Relaxed crystal structures

Ag (I-43d), relaxed in r2SCAN:
{"group": "I-43d", "cell": {"a": 6.543}, "sites": [["Ag", "16c", 0.0232, 0.0232, 0.0232]]}

Ag (Cmcm), relaxed in r2SCAN:
{"group": "Cmcm", "cell": {"a": 2.86, "b": 10.791, "c": 13.574}, "sites": [["Ag", "8f", 0, 0.4341, 0.0928], ["Ag", "8f", 0, 0.1746, 0.0722], ["Ag", "4c", 0, 0.0478, 0.25], ["Ag", "4c", 0, 0.7836, 0.25]]}

Ag (C2221), relaxed in r2SCAN:
{"group": "C222_1", "cell": {"a": 9.81, "b": 5.131, "c": 8.341}, "sites": [["Ag", "4a", 0.7024, 0, 0], ["Ag", "8c", 0.9597, 0.7654, 0.0852], ["Ag", "8c", 0.7278, 0.473, 0.1686], ["Ag", "4b", 0, 0.2811, 0.25]]}

Ag (Cmcm), relaxed in r2SCAN:
{"group": "Cmcm", "cell": {"a": 2.854, "b": 10.854, "c": 9.025}, "sites": [["Ag", "8f", 0, 0.1269, 0.0156], ["Ag", "4c", 0, 0.7436, 0.25], ["Ag", "4c", 0, 0.479, 0.25]]}

Ag (Pmna), relaxed in r2SCAN:
{"group": "Pmna", "cell": {"a": 4.779, "b": 2.85, "c": 28.198}, "sites": [["Ag", "2a", 0, 0, 0], ["Ag", "4h", 0, 0.318, 0.5445], ["Ag", "4h", 0, 0.5521, 0.0961], ["Ag", "4h", 0, 0.8901, 0.6328], ["Ag", "4h", 0, 0.0688, 0.188], ["Ag", "4h", 0, 0.4186, 0.7219]]}

Ag (Pnnm), relaxed in r2SCAN:
{"group": "Pnnm", "cell": {"a": 33.397, "b": 2.857, "c": 4.754}, "sites": [["Ag", "2a", 0, 0, 0], ["Ag", "4g", 0.5378, 0.824, 0], ["Ag", "4g", 0.0819, 0.5603, 0], ["Ag", "4g", 0.6125, 0.3903, 0], ["Ag", "4g", 0.1597, 0.0744, 0], ["Ag", "4g", 0.6879, 0.9131, 0], ["Ag", "4g", 0.2362, 0.5796, 0]]}

Ag (Cmcm), relaxed in r2SCAN:
{"group": "Cmcm", "cell": {"a": 2.879, "b": 61.067, "c": 4.775}, "sites": [["Ag", "4c", 0, 0.0109, 0.25], ["Ag", "4c", 0, 0.0923, 0.25], ["Ag", "4c", 0, 0.1746, 0.25], ["Ag", "4c", 0, 0.257, 0.25], ["Ag", "4c", 0, 0.3394, 0.25], ["Ag", "4c", 0, 0.422, 0.25], ["Ag", "4c", 0, 0.5513, 0.25], ["Ag", "4c", 0, 0.6335, 0.25], ["Ag", "4c", 0, 0.7158, 0.25], ["Ag", "4c", 0, 0.7982, 0.25], ["Ag", "4c", 0, 0.8806, 0.25], ["Ag", "4c", 0, 0.9637, 0.25]]}

Ag (C2/m), relaxed in r2SCAN:
{"group": "C2/m", "cell": {"a": 28.189, "b": 4.769, "c": 2.859, "beta": 91.72}, "sites": [["Ag", "2a", 0, 0, 0], ["Ag", "4i", 0.5445, 0, 0.3305], ["Ag", "4i", 0.0962, 0, 0.4739], ["Ag", "4i", 0.6328, 0, 0.9255], ["Ag", "4i", 0.188, 0, 0.9902], ["Ag", "4i", 0.7219, 0, 0.4775]]}

Ag (Pnnm), relaxed in PBEsol:
{"group": "Pnnm", "cell": {"a": 32.968, "b": 2.821, "c": 4.697}, "sites": [["Ag", "2a", 0, 0, 0], ["Ag", "4g", 0.5377, 0.8222, 0], ["Ag", "4g", 0.0816, 0.549, 0], ["Ag", "4g", 0.6126, 0.3954, 0], ["Ag", "4g", 0.1596, 0.0633, 0], ["Ag", "4g", 0.688, 0.922, 0], ["Ag", "4g", 0.2361, 0.5691, 0]]}
